Relaxed structures from a DFT study of interstitial Co in SiC (P63mc); 4H polytype

They can include metastable forms, forms that only their symmetry keeps from distorting, and reference structures, such as a clean host or a free molecule. Many lattices were held, and may come from another functional. Learned potentials proposed many of the starting structures, and made any amorphous part.

A supercell with the defect (80 C, 1 Co and 80 Si atoms, net moment 1 μB), relaxed in HSE06:
161
Lattice="-6.1558 10.6622 0 7.6948 -2.6655 -10.0772 -12.3116 -5.3311 0" pbc="T T T"
Si -4.619 -2.66 -10.075
Si -1.537 -2.658 -10.075
Si -4.606 2.665 -10.075
Co -9.261 3.563 -8.747
C -6.171 -5.321 -8.188
C -3.072 -5.209 -8.155
C -7.692 -2.667 -8.188
C 1.536 -2.661 -8.188
C 4.603 -2.665 -8.188
C -4.621 -2.649 -8.185
C -1.532 -2.643 -8.186
C -9.233 -0.027 -8.188
C -6.152 0 -8.186
C -3.076 0.004 -8.187
C 0.003 0.007 -8.19
C 3.076 0.002 -8.19
C -10.846 2.588 -8.204
C -7.62 2.608 -8.18
C -4.6 2.667 -8.185
C -1.534 2.664 -8.189
C 1.54 2.662 -8.19
C -6.143 5.341 -8.187
C -3.077 5.332 -8.187
C -0.006 5.321 -8.189
Si -6.157 -3.545 -7.557
Si -0.002 -3.543 -7.557
Si -7.688 -0.895 -7.558
Si -4.618 -0.881 -7.557
Si -1.534 -0.876 -7.56
Si 1.538 -0.885 -7.562
Si 4.609 -0.89 -7.559
Si -3.07 1.778 -7.558
Si 0.003 1.779 -7.561
Si 3.079 1.778 -7.561
Si -4.61 4.441 -7.556
Si -1.542 4.437 -7.559
Si 1.534 4.434 -7.56
Si -3.086 7.109 -7.559
Si -0.027 7.093 -7.554
Si -4.65 -6.153 -7.505
Si -3.073 -3.507 -7.544
Si -9.223 1.706 -7.495
Si -6.131 1.773 -7.549
Si -7.659 4.486 -7.511
C -7.696 -6.221 -5.665
C -9.234 -3.553 -5.666
C -6.156 -3.553 -5.661
C -3.081 -3.538 -5.653
C -10.775 -0.887 -5.664
C -7.695 -0.887 -5.661
C -4.619 -0.886 -5.661
C -1.542 -0.885 -5.666
C 1.537 -0.888 -5.667
C -12.325 1.771 -5.659
C -6.147 1.774 -5.655
C -3.076 1.777 -5.662
C 0 1.779 -5.667
C -4.618 4.443 -5.659
C -1.542 4.441 -5.664
C -6.16 7.11 -5.662
C -3.083 7.107 -5.664
C -9.236 1.772 -5.632
C -10.78 4.445 -5.639
C -7.692 4.445 -5.641
Si -6.164 -5.326 -5.03
Si -7.695 -2.664 -5.042
Si -4.619 -2.659 -5.033
Si -1.541 -2.659 -5.038
Si -9.235 -0.008 -5.027
Si -6.154 0.001 -5.035
Si -3.08 0.002 -5.042
Si -0.003 0.001 -5.048
Si 3.078 0 -5.047
Si -10.784 2.661 -5.036
Si -7.686 2.663 -5.034
Si -4.612 2.666 -5.035
Si -1.538 2.667 -5.044
Si 1.539 2.668 -5.046
Si -9.234 5.343 -5.037
Si -6.15 5.337 -5.029
Si -3.078 5.332 -5.039
Si -0.004 5.33 -5.039
Si -4.619 7.998 -5.046
Si -1.544 7.995 -5.039
C -9.231 -5.334 -3.162
C -10.773 -2.663 -3.159
C -7.694 -2.664 -3.154
C -12.312 -0.001 -3.15
C -3.082 -0.001 -3.154
C -0.005 -0.004 -3.164
C -13.851 2.664 -3.151
C -1.54 2.667 -3.156
C -7.697 7.995 -3.152
C -4.617 7.993 -3.159
C -4.62 -2.664 -3.145
C -9.234 -0.002 -3.144
C -6.158 -0.001 -3.146
C -10.776 2.664 -3.147
C -7.693 2.666 -3.146
C -4.615 2.666 -3.146
C -12.312 5.331 -3.147
C -9.234 5.332 -3.148
C -6.153 5.332 -3.144
C -3.077 5.331 -3.149
Si -10.774 -4.444 -2.547
Si -7.692 -4.439 -2.529
Si -12.313 -1.777 -2.528
Si -9.231 -1.778 -2.525
Si -6.157 -1.776 -2.516
Si -3.078 -1.776 -2.52
Si -13.849 0.889 -2.52
Si -10.774 0.888 -2.518
Si -7.694 0.889 -2.517
Si -4.618 0.889 -2.52
Si -1.544 0.891 -2.536
Si -15.39 3.55 -2.531
Si -12.313 3.554 -2.518
Si -9.234 3.554 -2.521
Si -6.153 3.555 -2.517
Si -3.076 3.555 -2.519
Si -10.772 6.221 -2.518
Si -7.694 6.22 -2.519
Si -4.614 6.22 -2.519
Si -6.155 8.878 -2.534
C -10.776 -4.467 -0.704
C -12.32 -1.768 -0.632
C -9.221 -1.766 -0.631
C -6.157 -1.777 -0.62
C -13.848 0.888 -0.623
C -10.772 0.889 -0.621
C -7.693 0.892 -0.622
C -4.622 0.889 -0.624
C -1.563 0.896 -0.642
C -15.384 3.535 -0.638
C -12.31 3.555 -0.622
C -9.233 3.553 -0.624
C -6.153 3.555 -0.623
C -3.074 3.554 -0.622
C -13.828 6.227 -0.635
C -10.766 6.22 -0.622
C -7.695 6.214 -0.624
C -4.613 6.219 -0.623
C -9.234 8.885 -0.623
C -6.161 8.858 -0.645
Si -0.065 -0.037 -0.065
Si -15.333 5.302 -0.05
Si -7.696 -2.667 0.001
Si -10.771 -2.61 -0.03
Si -6.159 0 -0.001
Si -3.09 -0.002 -0.001
Si -13.847 2.66 0.001
Si -10.772 2.666 0
Si -7.693 2.668 -0.002
Si -4.616 2.665 -0.003
Si -1.536 2.663 -0.002
Si -9.232 5.328 -0.002
Si -6.154 5.33 -0.003
Si -3.076 5.33 -0.002
Si -10.774 7.996 -0.001
Si -7.7 7.986 -0.002
Si -4.617 7.995 -0.003
